Relaxed crystal structures

Li2CrCl4 (C2/m), relaxed in r2SCAN+U:
{"group": "C2/m", "cell": {"a": 7.387, "b": 10.073, "c": 3.742, "beta": 93.35}, "sites": [["Li", "4e", 0.25, 0.25, 0], ["Cr", "2c", 0, 0, 0.5], ["Cl", "4h", 0, 0.2398, 0.5], ["Cl", "4i", 0.2422, 0, 0.9572]]}

RbCrCl3 (P4/mbm), relaxed in r2SCAN+U:
{"group": "P4/mbm", "cell": {"a": 7.193, "c": 4.927}, "sites": [["Rb", "2a", 0, 0, 0], ["Cr", "2c", 0, 0.5, 0.5], ["Cl", "2d", 0, 0.5, 0], ["Cl", "4h", 0.2351, 0.7351, 0.5]]}

KCrCl3 (C2/c), relaxed in r2SCAN+U:
{"group": "I2/a", "cell": {"a": 9.547, "b": 7.253, "c": 7.123, "beta": 89.42}, "sites": [["K", "4e", 0.25, 0.505, 0], ["Cr", "4a", 0, 0, 0], ["Cl", "4e", 0.25, 0.075, 0], ["Cl", "8f", 0.9625, 0.2329, 0.233]]}

KCrCl3 (Pbam), relaxed in r2SCAN+U:
{"group": "Pbam", "cell": {"a": 7.131, "b": 6.932, "c": 4.979}, "sites": [["K", "2d", 0, 0.5, 0.5], ["Cr", "2a", 0, 0, 0], ["Cl", "2b", 0, 0, 0.5], ["Cl", "4g", 0.192, 0.2824, 0]]}

Rb2CrCl4 (I4/mmm), relaxed in r2SCAN+U:
{"group": "I4/mmm", "cell": {"a": 5.062, "c": 15.893}, "sites": [["Rb", "4e", 0, 0, 0.3605], ["Cr", "2a", 0, 0, 0], ["Cl", "4c", 0, 0.5, 0], ["Cl", "4e", 0, 0, 0.1535]]}

InCrCl3 (C2/c), relaxed in r2SCAN+U:
{"group": "I2/a", "cell": {"a": 9.521, "b": 7.338, "c": 7.156, "beta": 89.17}, "sites": [["In", "4e", 0.25, 0.5141, 0], ["Cr", "4a", 0, 0, 0], ["Cl", "4e", 0.25, 0.0684, 0], ["Cl", "8f", 0.9636, 0.2333, 0.2298]]}

GaCrCl3 (Cc), relaxed in r2SCAN+U:
{"group": "Ia", "cell": {"a": 9.322, "b": 7.302, "c": 7.119, "beta": 88.59}, "sites": [["Ga", "4a", 0.272, 0.5361, 0.048], ["Cr", "4a", 0.0199, -0.0026, -0.0026], ["Cl", "4a", 0.2697, 0.09, -0.0218], ["Cl", "4a", 0.9691, 0.2339, 0.2213], ["Cl", "4a", 0.0717, 0.7634, 0.7676]]}

CrOCl (Pmmn), relaxed in r2SCAN:
{"group": "Pmmn", "origin": 2, "cell": {"a": 3.861, "b": 3.192, "c": 8.024}, "sites": [["Cr", "2b", 0.25, 0.75, 0.1048], ["Cl", "2a", 0.25, 0.25, 0.3157], ["O", "2a", 0.25, 0.25, 0.9486]]}

RbCrCl3 (Pm-3m), relaxed in r2SCAN:
{"group": "Pm-3m", "cell": {"a": 4.973}, "sites": [["Rb", "1a", 0, 0, 0], ["Cr", "1b", 0.5, 0.5, 0.5], ["Cl", "3c", 0, 0.5, 0.5]]}
